Relaxed point defects in AcIr3B2 (P6/mmm)

Each is one defect in a periodic cell, named by the atoms that it adds and removes. Nearby atoms may have rearranged, and its site needn't be the most stable one. Unless it was free, the lattice is the bulk crystal's, which may come from another functional.

One interstitial H atom (Ac2B4HIr6), relaxed in r2SCAN with the lattice free:
13
Lattice="2.795 4.8222 0 2.7787 -4.8128 -0.0001 -0.0001 0.0001 -6.5819" pbc="T T T"
B 2.82 -1.49 -6.579
Ac 5.5 0.058 -6.579
B 2.607 1.596 -6.579
H 4.108 2.462 -6.579
Ir 4.105 -2.352 -4.961
Ir 2.716 0.054 -4.961
Ir 4.113 2.465 -4.776
B 2.741 -1.536 -3.288
Ac 5.504 0.06 -3.288
B 2.693 1.645 -3.288
Ir 4.113 2.465 -1.8
Ir 4.105 -2.352 -1.615
Ir 2.716 0.054 -1.615
